Relaxed structures: P63/mmc Re(0001) on F-43m BeSe(111)B

7 cells of Re(0001) on 4 of BeSe(111)B, with [1-540] along [10-1]; the film is strained by +0.2% and +0.2% in the plane and +0.0% along its normal. The learned potential PET-MAD placed the film on the substrate, for up to three pairs of terminations. DFT then relaxed up to 6 Å on each side of the interface, with the rest of the substrate held and the rest of the film rigid, and the same atoms of each slab alone.

The interface (32 Be, 42 Re and 32 Se atoms), relaxed in r2SCAN+rVV10:
106
Lattice="7.291 0 0 -3.6455 6.3142 0 0 0 48" pbc="T T F"
Be 1.823 1.179 6.737
Be 0.113 4.145 6.735
Be 3.534 4.146 6.739
Se -0.087 2.054 6.802
Se 3.734 2.053 6.803
Se -1.821 5.26 6.837
Se 1.824 5.366 6.802
Be 0.005 2.103 9.033
Be 3.645 2.103 9.035
Be 1.826 5.255 9.034
Be -1.821 5.259 9.126
Se 3.654 0 9.821
Se 7.287 0.002 9.821
Se 5.471 3.147 9.821
Se 1.824 3.154 9.827
Be 0 0 12.042
Be 3.646 0 12.042
Be -1.823 3.157 12.042
Be 1.823 3.157 12.042
Se 1.823 1.052 12.786
Se 5.468 1.052 12.786
Se 0 4.209 12.786
Se 3.646 4.209 12.786
Be 1.823 1.052 15.019
Be 5.468 1.052 15.019
Be 0 4.209 15.019
Be 3.646 4.209 15.019
Se 0 2.105 15.763
Se 3.646 2.105 15.763
Se -1.823 5.262 15.763
Se 1.823 5.262 15.763
Be 0 2.105 17.995
Be 3.646 2.105 17.995
Be -1.823 5.262 17.995
Be 1.823 5.262 17.995
Se 0 0 18.739
Se 3.646 0 18.739
Se -1.823 3.157 18.739
Se 1.823 3.157 18.739
Be 0 0 20.972
Be 3.646 0 20.972
Be -1.823 3.157 20.972
Be 1.823 3.157 20.972
Se 1.823 1.052 21.716
Se 5.468 1.052 21.716
Se 0 4.209 21.716
Se 3.646 4.209 21.716
Be 1.825 1.042 23.941
Be 5.478 1.066 23.941
Be -0.002 4.213 23.947
Be 3.63 4.217 23.941
Se 0.022 2.103 24.681
Se 3.645 2.109 24.71
Se -1.842 5.249 24.679
Se 1.815 5.289 24.678
Be 0.06 2.054 26.898
Be 3.646 2.113 26.924
Be -1.907 5.243 26.894
Be 1.838 5.35 26.894
Se -1.758 3.09 27.686
Se 1.855 3.259 27.685
Se -0.104 6.302 27.681
Se 7.287 0.004 27.788
Be 0.001 4.226 28.697
Re -1.127 3.006 30.367
Re 1.617 3.866 30.371
Re -0.498 5.806 30.368
Re 5.746 0.288 30.466
Re 1.005 1.218 30.468
Re 3.642 2.121 30.508
Re 4.181 4.859 30.469
Re -0.002 4.226 32.444
Re 4.164 0.608 32.532
Re -0.526 1.528 32.523
Re 2.071 2.426 32.533
Re 4.694 3.329 32.533
Re 2.596 5.122 32.523
Re -2.078 6.029 32.524
Re 5.722 0.32 34.833
Re 1.035 1.217 34.833
Re 3.637 2.121 34.836
Re -1.042 3.026 34.839
Re 1.547 3.931 34.837
Re 4.156 4.824 34.834
Re -0.529 5.721 34.837
Re 4.161 0.614 36.985
Re -0.526 1.516 36.985
Re 2.078 2.418 36.985
Re 4.681 3.32 36.985
Re -0.006 4.222 36.985
Re 2.598 5.124 36.985
Re -2.089 6.026 36.985
Re 5.721 0.315 39.244
Re 1.034 1.217 39.244
Re 3.638 2.119 39.244
Re -1.049 3.021 39.244
Re 1.555 3.923 39.244
Re 4.159 4.825 39.244
Re -0.528 5.727 39.244
Re 4.16 0.615 41.359
Re -0.528 1.517 41.359
Re 2.076 2.419 41.359
Re 4.68 3.321 41.359
Re -0.007 4.223 41.359
Re 2.597 5.125 41.359
Re -2.09 6.027 41.359

The slab of F-43m BeSe(111)B alone (32 Be and 32 Se atoms), relaxed in r2SCAN+rVV10:
64
Lattice="7.291 0 0 -3.6455 6.3142 0 0 0 34.56" pbc="T T F"
Be 1.823 1.179 6.707
Be 0.113 4.145 6.704
Be 3.534 4.146 6.708
Se -0.087 2.054 6.771
Se 3.734 2.053 6.772
Se -1.821 5.26 6.806
Se 1.824 5.366 6.771
Be 0.005 2.103 9.003
Be 3.645 2.103 9.004
Be 1.826 5.255 9.003
Be -1.821 5.259 9.096
Se 3.654 0 9.79
Se 7.287 0.002 9.791
Se 5.471 3.147 9.79
Se 1.824 3.154 9.796
Be 0 0 12.012
Be 3.646 0 12.012
Be -1.823 3.157 12.012
Be 1.823 3.157 12.012
Se 1.823 1.052 12.756
Se 5.468 1.052 12.756
Se 0 4.209 12.756
Se 3.646 4.209 12.756
Be 1.823 1.052 14.988
Be 5.468 1.052 14.988
Be 0 4.209 14.988
Be 3.646 4.209 14.988
Se 0 2.105 15.732
Se 3.646 2.105 15.732
Se -1.823 5.262 15.732
Se 1.823 5.262 15.732
Be 0 2.105 17.965
Be 3.646 2.105 17.965
Be -1.823 5.262 17.965
Be 1.823 5.262 17.965
Se 0 0 18.709
Se 3.646 0 18.709
Se -1.823 3.157 18.709
Se 1.823 3.157 18.709
Be 0 0 20.941
Be 3.646 0 20.941
Be -1.823 3.157 20.941
Be 1.823 3.157 20.941
Se 1.823 1.052 21.685
Se 5.468 1.052 21.685
Se 0 4.209 21.685
Se 3.646 4.209 21.685
Be 1.807 1.045 23.912
Be 5.482 1.045 23.912
Be -0.001 4.211 23.919
Be 3.644 4.228 23.912
Se -0.001 2.104 24.653
Se 3.644 2.106 24.654
Se -1.826 5.265 24.653
Se 1.824 5.265 24.653
Be 3.642 2.107 26.834
Be -0.003 1.976 26.877
Be -1.939 5.33 26.877
Be 1.934 5.33 26.877
Se 3.642 0.002 27.759
Se 7.288 0.003 27.773
Se 1.82 3.16 27.759
Se 5.465 3.16 27.758
Be -0.003 4.212 27.889

The strained slab of P63/mmc Re(0001) alone (42 Re atoms), relaxed in r2SCAN+rVV10:
42
Lattice="7.291 0 0 -3.6455 6.3142 0 0 0 24" pbc="T T F"
Re 5.724 0.326 6.552
Re 1.037 1.228 6.552
Re 3.641 2.13 6.552
Re -1.046 3.032 6.552
Re 1.558 3.934 6.552
Re 4.162 4.837 6.552
Re -0.525 5.739 6.552
Re 4.163 0.624 8.635
Re -0.524 1.526 8.635
Re 2.079 2.428 8.635
Re 4.683 3.33 8.635
Re -0.004 4.232 8.635
Re 2.6 5.134 8.635
Re -2.087 6.036 8.635
Re 5.719 0.327 10.946
Re 1.032 1.229 10.946
Re 3.636 2.131 10.946
Re -1.051 3.033 10.946
Re 1.553 3.935 10.946
Re 4.157 4.837 10.946
Re -0.531 5.739 10.946
Re 4.162 0.623 13.105
Re -0.525 1.524 13.105
Re 2.079 2.427 13.105
Re 4.683 3.329 13.105
Re -0.004 4.231 13.105
Re 2.6 5.133 13.105
Re -2.087 6.035 13.105
Re 5.723 0.324 15.365
Re 1.036 1.226 15.365
Re 3.64 2.128 15.365
Re -1.047 3.03 15.365
Re 1.557 3.932 15.365
Re 4.161 4.834 15.365
Re -0.526 5.736 15.365
Re 4.161 0.624 17.48
Re -0.526 1.526 17.48
Re 2.078 2.428 17.48
Re 4.682 3.33 17.48
Re -0.005 4.232 17.48
Re 2.599 5.134 17.48
Re -2.088 6.036 17.48

The interface (32 Be, 42 Re and 32 Se atoms), relaxed in r2SCAN+rVV10:
106
Lattice="7.291 0 0 -3.6455 6.3142 0 0 0 50.4" pbc="T T F"
Se 3.652 2.124 6.94
Be 3.648 2.106 8.947
Be 0.002 2.156 9.729
Be -1.768 5.231 9.729
Be 1.775 5.229 9.73
Se -3.641 6.309 9.931
Se 3.648 0.044 9.995
Se 1.864 3.13 9.999
Se 5.432 3.132 9.995
Be -1.818 3.155 12.277
Be 1.824 3.155 12.28
Be -3.644 6.311 12.293
Be 0.003 6.311 12.278
Se 1.824 1.049 12.986
Se 5.472 1.05 12.986
Se 0.003 4.208 12.997
Se 3.649 4.208 12.986
Be 1.823 1.052 15.232
Be 5.468 1.052 15.232
Be 0 4.209 15.232
Be 3.646 4.209 15.232
Se 0 2.105 15.976
Se 3.646 2.105 15.976
Se -1.823 5.262 15.976
Se 1.823 5.262 15.976
Be 0 2.105 18.209
Be 3.646 2.105 18.209
Be -1.823 5.262 18.209
Be 1.823 5.262 18.209
Se 0 0 18.953
Se 3.646 0 18.953
Se -1.823 3.157 18.953
Se 1.823 3.157 18.953
Be 0 0 21.185
Be 3.646 0 21.185
Be -1.823 3.157 21.185
Be 1.823 3.157 21.185
Se 1.823 1.052 21.929
Se 5.468 1.052 21.929
Se 0 4.209 21.929
Se 3.646 4.209 21.929
Be 1.823 1.052 24.162
Be 5.468 1.052 24.162
Be 0 4.209 24.162
Be 3.646 4.209 24.162
Se 0 2.105 24.906
Se 3.646 2.105 24.906
Se -1.823 5.262 24.906
Se 1.823 5.262 24.906
Be 0.014 2.132 27.115
Be -1.793 5.233 27.119
Be 1.771 5.244 27.129
Be 3.662 2.102 27.269
Se 3.64 6.301 27.711
Se -1.733 3.181 27.933
Se 1.781 3.184 27.953
Se -0.032 6.247 27.984
Be 3.551 6.24 29.887
Se 5.388 1.03 30.393
Be -1.182 3.333 30.426
Be 1.507 3.5 30.393
Se 3.759 4.13 30.424
Se 1.667 1.08 30.531
Be -0.009 5.652 30.482
Re -0.37 1.438 32.422
Re 0.151 4.149 32.354
Re 2.761 5.003 32.617
Re -1.878 5.911 32.618
Re 4.37 0.55 32.67
Re 2.259 2.321 32.681
Re 4.817 3.249 32.655
Re -0.845 2.923 34.642
Re 5.923 0.248 34.676
Re 1.21 1.115 34.681
Re 1.7 3.853 34.688
Re 4.324 4.727 34.711
Re -0.344 5.606 34.688
Re 3.817 2.026 34.76
Re 4.338 0.51 37.009
Re -0.347 1.429 37.011
Re 2.253 2.334 37.004
Re 4.871 3.228 37.007
Re 0.169 4.126 37.033
Re 2.773 5.038 37
Re -1.91 5.938 36.998
Re 5.897 0.225 39.162
Re 1.21 1.127 39.162
Re 3.814 2.029 39.162
Re -0.873 2.931 39.162
Re 1.731 3.833 39.162
Re 4.335 4.735 39.162
Re -0.353 5.637 39.162
Re 4.332 0.525 41.421
Re -0.355 1.427 41.421
Re 2.249 2.329 41.421
Re 4.853 3.231 41.421
Re 0.166 4.133 41.421
Re 2.769 5.035 41.421
Re -1.918 5.937 41.421
Re 5.895 0.225 43.536
Re 1.208 1.127 43.536
Re 3.812 2.029 43.536
Re -0.875 2.931 43.536
Re 1.729 3.833 43.536
Re 4.333 4.735 43.536
Re -0.354 5.637 43.536

The slab of F-43m BeSe(111)B alone (32 Be and 32 Se atoms), relaxed in r2SCAN+rVV10:
64
Lattice="7.291 0 0 -3.6455 6.3142 0 0 0 38.4" pbc="T T F"
Se 3.652 2.124 7.193
Be 3.648 2.106 9.201
Be 0.002 2.156 9.982
Be -1.768 5.231 9.982
Be 1.775 5.229 9.983
Se 3.648 0.044 10.248
Se 5.432 3.132 10.248
Se -3.641 6.309 10.184
Se 1.864 3.13 10.253
Be -1.818 3.155 12.53
Be 1.824 3.155 12.533
Be -3.644 6.311 12.546
Be 0.003 6.311 12.531
Se 1.824 1.049 13.239
Se 5.472 1.05 13.239
Se 3.649 4.208 13.239
Se 0.003 4.208 13.25
Be 1.823 1.052 15.485
Be 5.468 1.052 15.485
Be 0 4.209 15.485
Be 3.646 4.209 15.485
Se 0 2.105 16.23
Se 3.646 2.105 16.23
Se -1.823 5.262 16.23
Se 1.823 5.262 16.23
Be 0 2.105 18.462
Be 3.646 2.105 18.462
Be -1.823 5.262 18.462
Be 1.823 5.262 18.462
Se 0 0 19.206
Se 3.646 0 19.206
Se -1.823 3.157 19.206
Se 1.823 3.157 19.206
Be 0 0 21.439
Be 3.646 0 21.439
Be -1.823 3.157 21.439
Be 1.823 3.157 21.439
Se 1.823 1.052 22.183
Se 5.468 1.052 22.183
Se 0 4.209 22.183
Se 3.646 4.209 22.183
Be 1.823 1.052 24.415
Be 5.468 1.052 24.415
Be 0 4.209 24.415
Be 3.646 4.209 24.415
Se 0 2.105 25.159
Se 3.646 2.105 25.159
Se -1.823 5.262 25.159
Se 1.823 5.262 25.159
Be -0.003 2.085 27.397
Be 3.643 2.107 27.386
Be -1.844 5.275 27.397
Be 1.839 5.275 27.397
Se 7.288 0.002 28.11
Se -1.81 3.169 28.138
Se 1.804 3.169 28.138
Se -0.003 6.298 28.139
Be 7.286 0.005 30.339
Be 3.64 0.485 30.288
Be 2.234 2.921 30.288
Be 5.046 2.921 30.288
Se 1.795 1.044 31.209
Se 5.486 1.044 31.209
Se 3.64 4.24 31.209
